Relaxed crystal structures

MgHg2Se3 (Imm2), relaxed in HSE06:
{"group": "Imm2", "cell": {"a": 4.333, "b": 12.935, "c": 6.073}, "sites": [["Mg", "2a", 0, 0, 0], ["Hg", "4d", 0, 0.3348, 0.0038], ["Se", "2b", 0, 0.5, 0.2685], ["Se", "4d", 0, 0.1626, 0.2467]]}

MgHg2Se3 (Cc), relaxed in HSE06:
{"group": "Cc", "cell": {"a": 7.466, "b": 12.927, "c": 7.489, "beta": 109.6}, "sites": [["Mg", "4a", 0, 0.0827, 0], ["Hg", "4a", 0.0018, 0.4174, 0.002], ["Hg", "4a", 0.5014, 0.2531, 0.003], ["Se", "4a", 0.3821, 0.4225, 0.1342], ["Se", "4a", 0.3806, 0.2543, 0.6244], ["Se", "4a", 0.3676, 0.0849, 0.1233]]}

MgCd2Se3 (Imm2), relaxed in HSE06:
{"group": "Imm2", "cell": {"a": 4.303, "b": 12.887, "c": 6.067}, "sites": [["Mg", "2a", 0, 0, 0], ["Cd", "4d", 0, 0.3346, 0.9981], ["Se", "2b", 0, 0.5, 0.7358], ["Se", "4d", 0, 0.1631, 0.7547]]}

AgPt2Se3 (P-3m1), relaxed in HSE06:
{"group": "P-3m1", "cell": {"a": 7.384, "c": 5.363}, "sites": [["Ag", "2d", "1/3", "2/3", 0.3528], ["Pt", "1a", 0, 0, 0], ["Pt", "3e", 0.5, 0, 0], ["Se", "6i", 0.1723, 0.8277, 0.7675]]}

TlCu2Se3 (Cc), relaxed in HSE06:
{"group": "Cc", "cell": {"a": 7.065, "b": 12.176, "c": 6.995, "beta": 109}, "sites": [["Tl", "4a", 0, 0.0926, 0], ["Cu", "4a", 0.0039, 0.2539, 0.5139], ["Cu", "4a", 0.015, 0.4188, 0.0143], ["Se", "4a", 0.1036, 0.4169, 0.3752], ["Se", "4a", 0.147, 0.2682, 0.8749], ["Se", "4a", 0.1513, 0.0956, 0.4063]]}

TlCu2Se3 (C2/m), relaxed in HSE06:
{"group": "C2/m", "cell": {"a": 7.794, "b": 7.781, "c": 9.605, "beta": 98.07}, "sites": [["Tl", "4i", 0.2411, 0, 0.4361], ["Cu", "8j", 0.276, 0.2516, 0.1421], ["Se", "4i", 0.155, 0, 0.0013], ["Se", "8j", 0.0481, 0.3447, 0.2735]]}

InSb2Se3 (C2/m), relaxed in HSE06:
{"group": "C2/m", "cell": {"a": 29.981, "b": 3.956, "c": 6.917, "beta": 116.75}, "sites": [["In", "4i", 0.1753, 0, 0.2804], ["Sb", "4i", 1.0209, 0, 0.2291], ["Sb", "4i", 0.3227, 0, 0.2257], ["Se", "4i", 0.5813, 0, 0.2483], ["Se", "4i", 0.736, 0, 0.1967], ["Se", "4i", 0.8803, 0, 0.1991]]}
